Relaxed structures: I4/mmm Ca4P2O(001) on R-3m BaTiF6(10-10)

5 cells of Ca4P2O(001) on 2 of BaTiF6(10-10), with [120] along [1-213]; the film is strained by +3.6% and +1.2% in the plane and −1.0% along its normal. The learned potential PET-MAD placed the film on the substrate, for up to three pairs of terminations. DFT then relaxed up to 6 Å on each side of the interface, with the rest of the substrate held and the rest of the film rigid, and the same atoms of each slab alone.

The interface (18 Ba, 60 Ca, 108 F, 15 O, 30 P and 18 Ti atoms), relaxed in r2SCAN+rVV10:
249
Lattice="7.1765 7.3458 0 -7.1765 7.3458 0 0 0 56" pbc="T T F"
F -2.459 7.348 7.354
F 4.718 7.348 7.354
F -0.011 1.252 8.01
F 0.005 6.113 8.011
F -0.011 8.598 8.01
F 0.005 13.459 8.011
Ti -1.173 7.349 8.68
Ti 6.004 7.349 8.68
Ba -4.789 7.35 8.963
Ba 2.388 7.35 8.963
F -0.037 3.68 9.521
F -2.293 6.009 9.498
F 4.883 6.009 9.498
F -2.301 8.683 9.497
F 4.875 8.683 9.497
F -0.037 11.026 9.521
F 2.309 2.408 10.05
F 2.309 9.754 10.05
F 2.312 4.944 10.053
F 2.312 12.29 10.053
F -0.12 7.351 10.277
F 7.057 7.351 10.277
Ba -2.376 3.675 10.933
Ti 1.176 3.676 10.873
Ba -2.376 11.021 10.933
Ti 1.176 11.022 10.873
F -4.733 7.347 11.598
F 2.444 7.347 11.598
F 0.134 2.379 11.713
F 0.132 4.972 11.713
F 0.134 9.725 11.713
F 0.132 12.318 11.713
F 2.383 3.676 12.329
F -2.479 6.062 12.322
F 4.697 6.062 12.322
F -2.48 8.631 12.322
F 4.696 8.631 12.322
F 2.383 11.022 12.329
Ba -0.015 7.348 13.015
Ba 7.161 7.348 13.015
Ti -3.591 7.346 13.096
Ti 3.585 7.346 13.096
F -2.327 3.673 13.705
F -2.327 11.019 13.705
F -4.719 6.052 13.825
F 2.457 6.052 13.825
F -4.719 8.639 13.825
F 2.457 8.639 13.825
F -0.065 2.379 14.452
F -0.065 4.967 14.452
F -0.065 9.725 14.452
F -0.065 12.312 14.452
F -2.457 7.346 14.572
F 4.719 7.346 14.572
Ti -1.196 3.673 15.199
Ba 2.392 3.673 15.199
Ti -1.196 11.019 15.199
Ba 2.392 11.019 15.199
F -7.112 7.346 15.825
F 0.065 7.346 15.825
F -2.327 4.967 15.945
F 4.849 4.967 15.945
F -2.327 9.725 15.945
F 4.849 9.725 15.945
F -4.849 6.052 16.572
F 2.327 6.052 16.572
F -4.849 8.639 16.572
F 2.327 8.639 16.572
F -0.065 3.673 16.692
F -0.065 11.019 16.692
Ti -5.981 7.346 17.319
Ba -2.392 7.346 17.319
Ti 1.196 7.346 17.319
Ba 4.784 7.346 17.319
F 2.457 3.673 17.946
F 2.457 11.019 17.946
F 0.065 1.294 18.066
F 0.065 6.052 18.066
F 0.065 8.639 18.066
F 0.065 13.398 18.066
F -2.457 4.967 18.693
F 4.719 4.967 18.693
F -2.457 9.725 18.693
F 4.719 9.725 18.693
F -4.849 7.346 18.813
F 2.327 7.346 18.813
Ti -3.588 3.673 19.44
Ba 0 3.673 19.44
Ti 3.588 3.673 19.44
Ba 0 11.019 19.44
F -2.327 7.346 20.067
F 4.849 7.346 20.067
F -4.719 4.967 20.187
F 2.457 4.967 20.187
F -4.719 9.725 20.187
F 2.457 9.725 20.187
F -0.065 1.294 20.813
F -0.065 6.052 20.813
F -0.065 8.639 20.813
F -0.065 13.398 20.813
F -2.457 3.673 20.933
F -2.457 11.019 20.933
Ti -1.2 7.346 21.539
Ti 5.979 7.336 21.546
Ba -4.79 7.357 21.527
Ba 2.398 7.358 21.602
F 4.841 6.018 22.234
F -2.327 6.063 22.328
F -2.321 8.654 22.27
F 0.002 3.656 22.354
F 4.854 8.599 22.396
F 0.078 11.08 22.37
F 2.293 2.433 22.908
F 2.214 5.052 22.998
F -0.04 7.341 23.04
F 2.329 9.765 23.014
F 7.106 7.306 23.059
F -4.829 4.992 23.185
Ba -2.383 3.641 23.632
Ba -2.415 11.062 23.621
Ti 1.229 3.681 23.798
Ti 1.214 11.01 23.853
F -4.761 7.461 24.25
F 0.061 4.909 24.644
F 2.403 7.569 24.598
F 0.05 9.737 24.6
F 0.114 2.381 24.652
F 0.078 12.273 24.717
F 4.432 6.199 24.828
F -2.456 8.615 24.896
F 2.476 3.674 25.142
F -2.451 5.962 25.061
F 2.37 10.872 25.395
Ba -0.099 7.328 25.644
F 4.639 8.82 25.6
Ba -7.072 7.338 25.749
Ti -3.6 7.314 25.693
Ti 3.583 7.335 26.068
F -4.709 6.024 26.426
F -4.583 8.639 26.597
F 2.369 6.097 26.798
F 2.005 8.503 26.831
F 5.158 6.496 27.006
F -2.398 7.514 27.142
Ca 2.302 10.517 27.726
Ca -3.27 8.925 28.679
Ca 0.128 2.905 28.882
Ca 1.566 6.837 28.857
Ca -1.658 12.822 28.9
P -1.183 5.529 29.227
P -6.006 7.343 29.245
P 4.076 8.49 29.183
P -0.189 10.129 29.172
P 2.805 4.164 29.446
Ca -3.668 6.338 31.049
Ca -2.29 3.479 31.123
Ca -0.817 7.821 31.112
Ca 6.33 7.873 31.236
O -2.981 8.559 31.194
Ca 2.016 9.37 31.248
Ca 0.681 12.302 31.163
O -0.115 2.723 31.306
O 1.363 7.124 31.317
Ca -2.206 10.745 31.345
O -1.526 12.979 31.302
Ca 0.625 4.914 31.404
Ca 3.504 6.384 31.388
Ca -5.138 9.272 31.366
O 2.779 11.539 31.474
P 2.775 4.176 33.253
P -1.531 5.645 33.253
P -5.837 7.114 33.253
P 4.21 8.583 33.253
P -0.096 10.052 33.253
Ca -0.097 2.706 33.816
Ca 1.339 7.114 33.816
Ca -2.967 8.583 33.816
Ca 2.774 11.521 33.816
Ca -1.532 12.991 33.816
Ca 2.773 4.176 36.104
Ca -1.533 5.645 36.104
Ca -5.839 7.114 36.104
Ca 4.208 8.584 36.104
Ca -0.098 10.053 36.104
P -0.097 2.705 36.667
P 1.338 7.112 36.667
P -2.967 8.582 36.667
P 2.774 11.52 36.667
P -1.532 12.989 36.667
Ca -2.25 3.441 38.675
O 2.773 4.176 38.674
Ca 0.621 4.91 38.676
O -1.533 5.645 38.674
Ca -3.685 6.379 38.676
Ca 3.491 6.379 38.675
O -5.839 7.114 38.674
Ca -0.815 7.848 38.675
Ca 6.362 7.849 38.676
O 4.208 8.583 38.674
Ca -5.121 9.318 38.675
Ca 2.056 9.318 38.676
O -0.097 10.053 38.674
Ca -2.25 10.787 38.676
Ca 0.621 12.256 38.675
P -0.096 2.707 40.683
P 1.34 7.114 40.683
P -2.966 8.583 40.683
P 2.775 11.522 40.683
P -1.531 12.991 40.683
Ca 2.774 4.176 41.247
Ca -1.532 5.645 41.247
Ca -5.838 7.114 41.247
Ca 4.209 8.583 41.247
Ca -0.097 10.052 41.247
Ca -0.097 2.707 43.535
Ca 1.338 7.114 43.535
Ca -2.968 8.584 43.535
Ca 2.773 11.522 43.535
Ca -1.533 12.991 43.535
P 2.774 4.174 44.098
P -1.532 5.643 44.098
P -5.838 7.112 44.098
P 4.209 8.582 44.098
P -0.097 10.051 44.098
Ca -2.252 3.437 46.119
Ca 0.62 4.908 46.127
Ca -3.685 6.377 46.127
Ca 3.489 6.376 46.119
Ca -0.817 7.845 46.119
Ca 6.362 7.846 46.127
Ca -5.123 9.314 46.119
Ca 2.056 9.315 46.127
Ca -2.25 10.784 46.127
Ca 0.619 12.252 46.119
O -0.098 2.705 46.166
O 1.337 7.113 46.166
O -2.969 8.582 46.166
O 2.772 11.52 46.166
O -1.533 12.989 46.166
P 2.772 4.17 48.148
P -1.534 5.639 48.148
P -5.84 7.108 48.148
P 4.207 8.578 48.148
P -0.099 10.047 48.148
Ca -0.099 2.715 48.589
Ca 1.337 7.123 48.589
Ca -2.969 8.592 48.589
Ca 2.772 11.53 48.589
Ca -1.534 12.999 48.589

The strained slab of I4/mmm Ca4P2O(001) alone (60 Ca, 15 O and 30 P atoms), relaxed in r2SCAN+rVV10:
105
Lattice="7.1765 7.3458 0 -7.1765 7.3458 0 0 0 33.6" pbc="T T F"
Ca -0.085 2.722 6.886
Ca 1.35 7.129 6.886
Ca -2.956 8.598 6.886
Ca 2.785 11.537 6.886
Ca -1.521 13.006 6.886
P 2.785 4.179 7.327
P -1.52 5.648 7.327
P -5.826 7.117 7.327
P 4.221 8.586 7.327
P -0.085 10.056 7.327
O -0.085 2.713 9.31
Ca 0.634 4.916 9.348
Ca -3.672 6.385 9.348
O 1.35 7.12 9.31
Ca 6.375 7.855 9.348
O -2.956 8.589 9.31
Ca 2.069 9.324 9.348
Ca -2.237 10.793 9.348
O 2.786 11.528 9.31
O -1.52 12.997 9.31
Ca -2.238 3.446 9.356
Ca 3.503 6.385 9.356
Ca -0.803 7.854 9.356
Ca -5.109 9.323 9.356
Ca 0.632 12.261 9.356
P 2.788 4.183 11.377
P -1.518 5.652 11.377
P -5.824 7.121 11.377
P 4.223 8.59 11.377
P -0.083 10.059 11.377
Ca -0.084 2.713 11.94
Ca 1.351 7.121 11.94
Ca -2.955 8.59 11.94
Ca 2.786 11.528 11.94
Ca -1.52 12.997 11.94
Ca 2.786 4.183 14.228
Ca -1.52 5.652 14.228
Ca -5.826 7.122 14.228
Ca 4.221 8.591 14.228
Ca -0.085 10.06 14.228
P -0.084 2.712 14.791
P 1.351 7.119 14.791
P -2.955 8.589 14.791
P 2.786 11.527 14.791
P -1.52 12.996 14.791
Ca -2.238 3.448 16.799
O 2.786 4.183 16.798
Ca 0.633 4.917 16.8
O -1.52 5.652 16.798
Ca -3.673 6.386 16.8
Ca 3.504 6.386 16.799
O -5.826 7.121 16.798
Ca -0.802 7.856 16.799
Ca 6.374 7.856 16.8
O 4.221 8.591 16.798
Ca -5.108 9.325 16.799
Ca 2.068 9.325 16.8
O -0.085 10.06 16.798
Ca -2.237 10.794 16.8
Ca 0.633 12.263 16.799
P -0.083 2.714 18.808
P 1.352 7.121 18.808
P -2.954 8.59 18.808
P 2.788 11.529 18.808
P -1.518 12.998 18.808
Ca 2.786 4.183 19.371
Ca -1.52 5.652 19.371
Ca -5.825 7.121 19.371
Ca 4.222 8.59 19.371
Ca -0.084 10.059 19.371
Ca -0.085 2.714 21.659
Ca 1.35 7.121 21.659
Ca -2.956 8.591 21.659
Ca 2.786 11.529 21.659
Ca -1.52 12.998 21.659
P 2.786 4.181 22.222
P -1.519 5.65 22.222
P -5.825 7.119 22.222
P 4.222 8.589 22.222
P -0.084 10.058 22.222
Ca -2.239 3.444 24.243
Ca 3.502 6.383 24.243
Ca -0.804 7.852 24.243
Ca -5.11 9.321 24.243
Ca 0.631 12.259 24.243
O -0.086 2.712 24.29
Ca 0.633 4.915 24.251
Ca -3.673 6.384 24.251
O 1.35 7.12 24.29
Ca 6.374 7.853 24.251
O -2.956 8.589 24.29
Ca 2.068 9.322 24.251
Ca -2.238 10.791 24.251
O 2.785 11.527 24.29
O -1.521 12.996 24.29
P 2.784 4.177 26.273
P -1.521 5.646 26.273
P -5.827 7.115 26.273
P 4.22 8.585 26.273
P -0.086 10.054 26.273
Ca -0.086 2.722 26.713
Ca 1.349 7.13 26.713
Ca -2.957 8.599 26.713
Ca 2.785 11.537 26.713
Ca -1.521 13.006 26.713
